Relaxed structures: Si0.15625Ge0.84375/Si0.5625Ge0.3125Sn0.125 on Si0.75Ge0.25(001)

Each layer is strained to the substrate's lattice, and an alloy is one quasirandom cell.

A superlattice of the two layers (Ge57Si34Sn5), relaxed in r2SCAN:
96
Lattice="7.7584 0 0 0 7.7584 0 0 0 34.3395" pbc="T T T"
Si 0.026 0.018 0.698
Ge 0.02 3.862 0.689
Ge 3.866 3.921 0.699
Ge 3.862 7.72 0.696
Ge 5.851 0.039 2.105
Ge 5.826 3.841 2.132
Ge 1.914 7.736 2.136
Ge 1.938 3.903 2.155
Ge 5.843 5.824 3.533
Ge 1.96 1.936 3.57
Si 5.804 1.934 3.564
Ge 1.921 5.823 3.599
Si 3.908 1.936 4.948
Ge 7.732 1.939 4.992
Ge 3.897 5.823 4.974
Ge 7.744 5.819 5.042
Ge 3.889 0.033 6.383
Si 7.752 0.011 6.406
Ge 3.89 3.847 6.382
Si 7.752 3.869 6.405
Ge 1.917 0.008 7.807
Ge 5.845 0.007 7.817
Ge 1.912 3.871 7.811
Ge 5.849 3.872 7.821
Ge 1.925 1.937 9.268
Ge 5.833 1.937 9.267
Ge 1.928 5.822 9.262
Ge 5.83 5.822 9.26
Ge 3.883 1.939 10.684
Ge 7.753 1.915 10.733
Ge 3.885 5.818 10.695
Ge 7.751 5.844 10.742
Ge 3.889 0.007 12.135
Ge 3.89 3.87 12.135
Si 7.744 0.011 12.155
Ge 7.746 3.869 12.166
Ge 1.916 0.016 13.539
Ge 5.837 0.03 13.594
Ge 5.805 3.847 13.624
Ge 1.951 3.862 13.573
Ge 1.963 1.928 15.033
Si 5.791 1.931 15.048
Ge 1.943 5.827 14.963
Ge 5.811 5.824 15.031
Si 3.897 1.909 16.444
Ge 7.733 1.942 16.44
Ge 0.033 5.816 16.422
Ge 3.842 5.85 16.448
Si 3.843 0.025 17.842
Ge 3.833 3.853 17.846
Ge 0.044 3.891 17.886
Ge 0.033 7.746 17.871
Ge 5.807 3.974 19.247
Ge 5.78 7.668 19.222
Si 1.971 0.018 19.267
Si 1.95 3.859 19.328
Si 1.975 5.845 20.613
Si 1.928 1.91 20.684
Si 5.78 5.827 20.702
Sn 5.838 1.936 20.793
Ge 0.032 5.842 22.024
Si 3.842 5.84 22.046
Si 0.167 1.913 22.216
Ge 3.722 1.918 22.24
Si 0.147 3.909 23.442
Si 3.738 3.966 23.456
Si 0.057 7.721 23.533
Si 3.829 7.67 23.546
Sn 5.822 3.937 24.882
Si 1.938 4.02 24.918
Si 1.937 7.626 24.926
Ge 5.826 7.679 24.889
Sn 1.943 1.944 26.404
Si 1.911 5.826 26.386
Ge 5.847 5.893 26.524
Sn 5.799 1.846 26.587
Si 0.078 5.842 27.843
Ge 3.796 5.863 27.864
Si 0.049 1.931 28.081
Si 3.812 1.904 28.114
Ge 0.066 3.956 29.331
Ge 3.814 3.922 29.37
Ge 0.091 7.693 29.362
Si 3.792 7.72 29.386
Ge 5.83 4.022 30.708
Ge 5.795 7.618 30.669
Si 1.927 3.91 30.846
Si 1.962 7.725 30.855
Si 1.913 1.937 32.174
Sn 5.852 1.928 32.176
Si 1.96 5.817 32.23
Si 5.795 5.833 32.216
Si 3.883 5.818 33.589
Ge 7.753 5.852 33.609
Si 0.125 1.909 33.673
Ge 3.763 1.944 33.652
